Relaxed crystal structures

CdV2O5Cl2 (P21/m), relaxed in r2SCAN+rVV10:
{"group": "P2_1/m", "cell": {"a": 6.37, "b": 3.581, "c": 14.705, "beta": 93.01}, "sites": [["Cd", "2e", 0.7493, 0.75, 0.4962], ["V", "2e", 0.2354, 0.25, 0.8681], ["V", "2e", 0.7957, 0.25, 0.9523], ["O", "2e", 0.2904, 0.25, 0.7661], ["O", "2e", 0.1517, 0.25, 0.0171], ["O", "2e", 0.9453, 0.25, 0.8569], ["O", "2e", 0.5514, 0.25, 0.9146], ["O", "2e", 0.7527, 0.25, 0.0914], ["Cl", "2e", 0.4012, 0.75, 0.3959], ["Cl", "2e", 0.9125, 0.25, 0.394]]}

CdV2O5Cl2 (P21/m), relaxed in r2SCAN+rVV10:
{"group": "P2_1/m", "cell": {"a": 6.208, "b": 3.579, "c": 14.355, "beta": 90.5}, "sites": [["Cd", "2e", 0.4525, 0.75, 0.3865], ["V", "2e", 0.2515, 0.25, 0.8619], ["V", "2e", 0.8017, 0.25, 0.9531], ["O", "2e", 0.3107, 0.25, 0.7557], ["O", "2e", 0.1491, 0.25, 0.0153], ["O", "2e", 0.9562, 0.25, 0.8543], ["O", "2e", 0.5547, 0.25, 0.9139], ["O", "2e", 0.7442, 0.25, 0.0972], ["Cl", "2e", 0.73, 0.25, 0.449], ["Cl", "2e", 0.2495, 0.25, 0.2995]]}

CdV2O2Cl4 (P21/c), relaxed in r2SCAN+rVV10:
{"group": "P2_1/c", "cell": {"a": 14.222, "b": 3.757, "c": 6.601, "beta": 92.3}, "sites": [["Cd", "2b", 0.5, 0, 0], ["V", "4e", 0.0643, 0.2502, 0.1306], ["O", "4e", 0.0263, 0.7501, 0.1273], ["Cl", "4e", 0.1836, 0.25, 0.8908], ["Cl", "4e", 0.3971, -0.0055, 0.6589]]}

CdV2O5Cl2 (C2/m), relaxed in r2SCAN+rVV10:
{"group": "C2/m", "cell": {"a": 11.581, "b": 3.563, "c": 9.683, "beta": 124.79}, "sites": [["Cd", "2d", 0, 0.5, 0.5], ["V", "4i", 0.1734, 0, 0.0538], ["O", "2a", 0, 0, 0], ["O", "4i", 0.2655, 0, 0.2527], ["O", "4i", 0.3191, 0, 0.0017], ["Cl", "4i", 0.043, 0, 0.3462]]}

HeCdV2O6 (C2/m), relaxed in r2SCAN+rVV10:
{"group": "C2/m", "cell": {"a": 10.263, "b": 3.546, "c": 7.132, "beta": 99.39}, "sites": [["Cd", "2a", 0, 0, 0], ["V", "4i", 0.2477, 0.5, 0.3191], ["O", "4i", 0.1245, 0.5, 0.1311], ["O", "4i", 0.3877, 0.5, 0.2419], ["O", "4i", 0.2256, 0, 0.3941], ["He", "2d", 0, 0.5, 0.5]]}

CdVO3Cl (C2/m), relaxed in r2SCAN+rVV10:
{"group": "C2/m", "cell": {"a": 9.31, "b": 3.603, "c": 11.816, "beta": 122.54}, "sites": [["Cd", "4i", 0.9414, 0, 0.1771], ["V", "4i", 0.3004, 0.5, 0.4167], ["O", "4i", 0.112, 0.5, 0.2677], ["O", "4i", 0.4468, 0.5, 0.376], ["O", "4i", 0.2972, 0, 0.4584], ["Cl", "4i", 0.7007, 0.5, 0.096]]}

CdV2O5Cl2 (C2/m), relaxed in r2SCAN+rVV10:
{"group": "C2/m", "cell": {"a": 30.556, "b": 3.581, "c": 6.367, "beta": 105.43}, "sites": [["Cd", "2a", 0, 0, 0], ["Cd", "2d", 0, 0.5, 0.5], ["V", "4i", 0.6842, 0.5, 0.1676], ["V", "4i", 0.7262, 0.5, 0.7712], ["O", "4i", 0.6334, 0.5, 0.17], ["O", "4i", 0.7585, 0.5, 0.1604], ["O", "4i", 0.6786, 0.5, 0.8715], ["O", "4i", 0.7074, 0.5, 0.5074], ["O", "4i", 0.7956, 0.5, 0.7999], ["Cl", "4i", 0.9473, 0, 0.6008], ["Cl", "4i", 0.9478, 0.5, 0.1039]]}

Cd2V2O7 (C2/m), relaxed in r2SCAN+rVV10:
{"group": "C2/m", "cell": {"a": 7.026, "b": 8.943, "c": 4.978, "beta": 102.73}, "sites": [["Cd", "4g", 0, 0.3041, 0], ["V", "4i", 0.2284, 0, 0.4104], ["O", "2c", 0, 0, 0.5], ["O", "4i", 0.3956, 0, 0.7132], ["O", "8j", 0.2401, 0.1568, 0.2227]]}
